Relaxed structures from a DFT study of cyclo[CH(CH2CH3)CH2CH2CH2CH2] adsorbed on Co(0001)

They can include metastable forms and reference structures, such as a clean host or a free molecule. Learned potentials proposed many of the starting structures, and made any amorphous part.

A slab (C7Co64H14, net moment 103.9 μB), relaxed in rev-vdW-DF2 with the first 32 atoms held:
85
Lattice="9.913 0 0 -4.9565 8.5849 0 0 0 25" pbc="T T F"
Co 0 1.431 6
Co 2.478 1.431 6
Co 4.957 1.431 6
Co 7.435 1.431 6
Co -1.239 3.577 6
Co 1.239 3.577 6
Co 3.717 3.577 6
Co 6.196 3.577 6
Co -2.478 5.723 6
Co 0 5.723 6
Co 2.478 5.723 6
Co 4.957 5.723 6
Co -3.717 7.87 6
Co -1.239 7.87 6
Co 1.239 7.87 6
Co 3.717 7.87 6
Co 1.239 0.715 8.001
Co 3.717 0.715 8.001
Co 6.196 0.715 8.001
Co 8.674 0.715 8.001
Co 0 2.862 8.001
Co 2.478 2.862 8.001
Co 4.957 2.862 8.001
Co 7.435 2.862 8.001
Co -1.239 5.008 8.001
Co 1.239 5.008 8.001
Co 3.717 5.008 8.001
Co 6.196 5.008 8.001
Co -2.478 7.154 8.001
Co 0 7.154 8.001
Co 2.478 7.154 8.001
Co 4.957 7.154 8.001
Co 0.01 1.424 10.039
Co 2.489 1.425 10.039
Co 4.967 1.424 10.038
Co 7.446 1.426 10.042
Co -1.229 3.572 10.044
Co 1.25 3.571 10.039
Co 3.727 3.571 10.039
Co 6.208 3.573 10.043
Co -2.467 5.718 10.049
Co 0.011 5.716 10.039
Co 2.49 5.718 10.04
Co 4.968 5.716 10.042
Co -3.704 7.862 10.044
Co -1.231 7.863 10.042
Co 1.251 7.864 10.04
Co 3.728 7.864 10.041
Co 1.244 0.717 11.979
Co 3.726 0.716 11.979
Co 6.202 0.709 11.982
Co 8.683 0.709 11.982
Co 7.441 2.848 11.984
Co 0.012 2.852 11.979
Co 2.485 2.858 11.985
Co 4.957 2.854 11.976
Co -1.222 5.003 11.986
Co 1.253 5.003 11.977
Co 3.721 5.003 11.981
Co 6.195 5.003 11.988
Co -2.471 7.156 11.997
Co 0.016 7.155 11.974
Co 2.486 7.15 11.985
Co 4.955 7.154 11.977
H -2.511 7.071 14.185
H 6.23 4.893 14.293
H -0.907 5.224 14.276
H 7.16 2.776 14.372
H -0.484 2.951 15.082
H 0.922 0.148 15.294
C 6.53 4.64 15.34
C -2.591 7.101 15.303
H 5.14 7.12 15.266
C 7.255 3.274 15.361
C -1.021 5.069 15.378
H -1.768 7.76 15.63
C -1.175 3.576 15.673
C -3.938 7.706 15.681
H -0.14 5.535 15.845
C -2.355 5.684 15.815
H 5.598 4.647 15.924
H 6.813 2.574 16.086
H -0.958 3.384 16.736
H -4.061 7.743 16.775
H -2.372 5.711 16.925

A slab (C7Co64H14, net moment 103.9 μB), relaxed in rev-vdW-DF2 with the first 32 atoms held:
85
Lattice="9.913 0 0 -4.9565 8.5849 0 0 0 25" pbc="T T F"
Co 0 1.431 6
Co 2.478 1.431 6
Co 4.957 1.431 6
Co 7.435 1.431 6
Co -1.239 3.577 6
Co 1.239 3.577 6
Co 3.717 3.577 6
Co 6.196 3.577 6
Co -2.478 5.723 6
Co 0 5.723 6
Co 2.478 5.723 6
Co 4.957 5.723 6
Co -3.717 7.87 6
Co -1.239 7.87 6
Co 1.239 7.87 6
Co 3.717 7.87 6
Co 1.239 0.715 8.001
Co 3.717 0.715 8.001
Co 6.196 0.715 8.001
Co 8.674 0.715 8.001
Co 0 2.862 8.001
Co 2.478 2.862 8.001
Co 4.957 2.862 8.001
Co 7.435 2.862 8.001
Co -1.239 5.008 8.001
Co 1.239 5.008 8.001
Co 3.717 5.008 8.001
Co 6.196 5.008 8.001
Co -2.478 7.154 8.001
Co 0 7.154 8.001
Co 2.478 7.154 8.001
Co 4.957 7.154 8.001
Co 0.01 1.425 10.039
Co 2.489 1.427 10.046
Co 4.966 1.424 10.04
Co 7.445 1.425 10.041
Co -1.229 3.571 10.041
Co 1.252 3.57 10.049
Co 3.725 3.57 10.046
Co 6.206 3.571 10.04
Co -2.469 5.717 10.041
Co 0.01 5.715 10.04
Co 2.488 5.716 10.041
Co 4.966 5.716 10.042
Co -3.707 7.863 10.039
Co -1.23 7.864 10.04
Co 1.249 7.864 10.037
Co 3.728 7.864 10.039
Co 1.239 0.704 11.974
Co 3.729 0.705 11.984
Co 6.207 0.712 11.98
Co 8.681 0.712 11.985
Co -0.002 2.855 11.979
Co 2.487 2.853 12.001
Co 4.974 2.859 11.976
Co 7.442 2.857 11.986
Co -1.237 5.003 11.98
Co 1.24 5.013 11.984
Co 3.73 5.011 11.985
Co 6.204 5.003 11.985
Co -2.474 7.146 11.979
Co 0.008 7.15 11.975
Co 2.487 7.158 11.975
Co 4.964 7.151 11.983
H 2.52 2.666 14.093
H 1.21 5.341 14.307
H 3.907 0.49 14.4
H 3.513 5.257 14.459
H 0.252 3.211 14.824
H 1.468 0.722 15.139
C 2.356 2.679 15.214
C 1.515 4.967 15.31
H 4.472 3.288 15.431
C 3.059 4.984 15.437
C 3.59 0.452 15.463
C 1.09 3.497 15.485
C 2.294 1.228 15.673
H -1.482 7.973 15.721
C 3.469 3.549 15.806
H 1.02 5.633 16.032
H 4.42 0.863 16.057
H 3.424 5.731 16.156
H 0.762 3.306 16.522
H 2.021 1.214 16.745
H 3.48 3.415 16.904

A slab (C7Co64H14, net moment 103.9 μB), relaxed in rev-vdW-DF2 with the first 32 atoms held:
85
Lattice="9.913 0 0 -4.9565 8.5849 0 0 0 25" pbc="T T F"
Co 0 1.431 6
Co 2.478 1.431 6
Co 4.957 1.431 6
Co 7.435 1.431 6
Co -1.239 3.577 6
Co 1.239 3.577 6
Co 3.717 3.577 6
Co 6.196 3.577 6
Co -2.478 5.723 6
Co 0 5.723 6
Co 2.478 5.723 6
Co 4.957 5.723 6
Co -3.717 7.87 6
Co -1.239 7.87 6
Co 1.239 7.87 6
Co 3.717 7.87 6
Co 1.239 0.715 8.001
Co 3.717 0.715 8.001
Co 6.196 0.715 8.001
Co 8.674 0.715 8.001
Co 0 2.862 8.001
Co 2.478 2.862 8.001
Co 4.957 2.862 8.001
Co 7.435 2.862 8.001
Co -1.239 5.008 8.001
Co 1.239 5.008 8.001
Co 3.717 5.008 8.001
Co 6.196 5.008 8.001
Co -2.478 7.154 8.001
Co 0 7.154 8.001
Co 2.478 7.154 8.001
Co 4.957 7.154 8.001
Co 0.011 1.424 10.04
Co 2.488 1.425 10.04
Co 4.968 1.425 10.04
Co 7.445 1.423 10.039
Co -1.228 3.572 10.038
Co 1.25 3.571 10.04
Co 3.727 3.571 10.04
Co 6.205 3.572 10.037
Co -2.467 5.717 10.041
Co 0.01 5.719 10.05
Co 2.488 5.716 10.041
Co 4.966 5.718 10.04
Co -3.707 7.864 10.041
Co -1.227 7.861 10.044
Co 1.248 7.862 10.045
Co 3.728 7.863 10.04
Co 1.246 0.711 11.985
Co 3.717 0.72 11.975
Co 6.207 0.718 11.984
Co 8.685 0.71 11.98
Co 0.009 2.851 11.974
Co 2.486 2.857 11.984
Co 4.961 2.861 11.979
Co 7.441 2.858 11.974
Co -1.24 4.996 11.985
Co 1.253 4.998 11.984
Co 3.726 5.004 11.985
Co 6.197 5.004 11.98
Co 2.495 7.149 11.976
Co 4.963 7.149 11.986
Co -2.481 7.153 11.977
Co 0.008 7.156 12.001
H 0.037 7.329 14.082
H -1.285 4.702 14.267
H 6.413 0.903 14.387
H 1.011 4.702 14.494
H -2.244 6.825 14.815
H 3.966 0.708 15.113
C -0.13 7.324 15.202
C -1.001 5.052 15.286
C 6.09 0.95 15.448
H 1.975 6.685 15.425
C 0.539 5.007 15.451
C -1.407 6.524 15.472
C 4.782 0.193 15.654
H 5.988 2.016 15.701
C 0.969 6.442 15.803
H 6.911 0.529 16.049
H -1.528 4.379 15.979
H 0.869 4.271 16.199
H -1.729 6.712 16.512
H 4.504 0.216 16.724
H 0.983 6.59 16.899

A slab (C7Co64H14, net moment 103.9 μB), relaxed in rev-vdW-DF2 with the first 32 atoms held:
85
Lattice="9.913 0 0 -4.9565 8.5849 0 0 0 25" pbc="T T F"
Co 0 1.431 6
Co 2.478 1.431 6
Co 4.957 1.431 6
Co 7.435 1.431 6
Co -1.239 3.577 6
Co 1.239 3.577 6
Co 3.717 3.577 6
Co 6.196 3.577 6
Co -2.478 5.723 6
Co 0 5.723 6
Co 2.478 5.723 6
Co 4.957 5.723 6
Co -3.717 7.87 6
Co -1.239 7.87 6
Co 1.239 7.87 6
Co 3.717 7.87 6
Co 1.239 0.715 8.001
Co 3.717 0.715 8.001
Co 6.196 0.715 8.001
Co 8.674 0.715 8.001
Co 0 2.862 8.001
Co 2.478 2.862 8.001
Co 4.957 2.862 8.001
Co 7.435 2.862 8.001
Co -1.239 5.008 8.001
Co 1.239 5.008 8.001
Co 3.717 5.008 8.001
Co 6.196 5.008 8.001
Co -2.478 7.154 8.001
Co 0 7.154 8.001
Co 2.478 7.154 8.001
Co 4.957 7.154 8.001
Co 0.01 1.425 10.039
Co 2.489 1.426 10.039
Co 4.967 1.426 10.041
Co 7.445 1.425 10.041
Co -1.229 3.571 10.04
Co 1.25 3.571 10.039
Co 3.729 3.573 10.042
Co 6.206 3.571 10.04
Co -2.468 5.718 10.04
Co 0.01 5.718 10.037
Co 2.49 5.719 10.041
Co 4.966 5.721 10.046
Co -3.708 7.863 10.046
Co -1.229 7.865 10.04
Co 1.251 7.865 10.04
Co 3.73 7.862 10.049
Co 1.249 0.722 11.974
Co 3.727 0.716 11.979
Co 6.201 0.716 11.98
Co 8.678 0.721 11.978
Co 0.007 2.858 11.985
Co 2.484 2.857 11.983
Co 4.965 2.857 11.985
Co 7.442 2.858 11.986
Co -1.231 5 11.98
Co 1.241 4.999 11.975
Co 3.722 4.996 11.984
Co 6.207 4.995 11.977
Co -2.463 7.149 11.984
Co 0.007 7.15 11.975
Co 2.474 7.151 11.984
Co 4.968 7.151 12.001
H 5.143 7.221 14.09
H 2.17 7.04 14.298
H -2.195 7.096 14.4
H 3.382 5.083 14.473
H 8.502 0.347 14.799
H 1.353 0.524 15.118
C 5.048 7.369 15.208
C 2.644 6.97 15.303
C 3.392 5.62 15.445
H 5.565 5.233 15.451
C -2.319 7.401 15.46
C 3.711 8.069 15.469
H -1.453 8.031 15.713
C -3.635 8.146 15.662
C 4.841 5.978 15.815
H 1.817 7.078 16.022
H -2.267 6.483 16.064
H 2.921 4.941 16.17
H 3.712 8.459 16.503
H -3.759 8.401 16.731
H 4.959 6.048 16.913

A slab (C7Co64H14, net moment 103.9 μB), relaxed in rev-vdW-DF2 with the first 32 atoms held:
85
Lattice="9.913 0 0 -4.9565 8.5849 0 0 0 25" pbc="T T F"
Co 0 1.431 6
Co 2.478 1.431 6
Co 4.957 1.431 6
Co 7.435 1.431 6
Co -1.239 3.577 6
Co 1.239 3.577 6
Co 3.717 3.577 6
Co 6.196 3.577 6
Co -2.478 5.723 6
Co 0 5.723 6
Co 2.478 5.723 6
Co 4.957 5.723 6
Co -3.717 7.87 6
Co -1.239 7.87 6
Co 1.239 7.87 6
Co 3.717 7.87 6
Co 1.239 0.715 8.001
Co 3.717 0.715 8.001
Co 6.196 0.715 8.001
Co 8.674 0.715 8.001
Co 0 2.862 8.001
Co 2.478 2.862 8.001
Co 4.957 2.862 8.001
Co 7.435 2.862 8.001
Co -1.239 5.008 8.001
Co 1.239 5.008 8.001
Co 3.717 5.008 8.001
Co 6.196 5.008 8.001
Co -2.478 7.154 8.001
Co 0 7.154 8.001
Co 2.478 7.154 8.001
Co 4.957 7.154 8.001
Co 0.01 1.427 10.046
Co 2.489 1.425 10.039
Co 4.967 1.425 10.037
Co 7.446 1.425 10.041
Co -1.226 3.569 10.049
Co 1.248 3.57 10.046
Co 3.727 3.572 10.04
Co 6.208 3.572 10.04
Co -2.468 5.717 10.041
Co 0.01 5.717 10.039
Co 2.489 5.718 10.039
Co 4.967 5.718 10.041
Co -3.707 7.863 10.04
Co -1.229 7.863 10.04
Co 1.249 7.863 10.039
Co 3.729 7.864 10.042
Co 1.25 0.701 11.976
Co 3.726 0.707 11.98
Co 6.197 0.705 11.975
Co 8.678 0.702 11.984
Co 0.012 2.857 12.001
Co 2.494 2.856 11.983
Co 4.964 2.857 11.975
Co 7.431 2.858 11.984
Co -1.234 5.012 11.979
Co 1.249 5.013 11.974
Co 3.727 5.007 11.979
Co 6.201 5.008 11.98
Co -2.471 7.15 11.986
Co 0.007 7.149 11.985
Co 2.484 7.148 11.983
Co 4.965 7.148 11.984
H 0.203 2.899 14.087
H 7.139 2.72 14.304
H 8.351 0.759 14.448
H 2.781 2.768 14.391
H -1.39 4.602 14.821
H 1.376 4.771 15.138
C 0.111 3.033 15.208
C 7.619 2.637 15.306
H 0.624 0.892 15.421
C 8.365 1.284 15.427
C 2.657 3.056 15.455
C -1.224 3.731 15.481
H 3.526 3.679 15.718
C 1.343 3.801 15.669
C -0.097 1.634 15.797
H 2.707 2.128 16.044
H 6.797 2.737 16.031
H 7.895 0.596 16.145
H -1.219 4.11 16.518
H 1.222 4.041 16.742
H 0.025 1.689 16.895
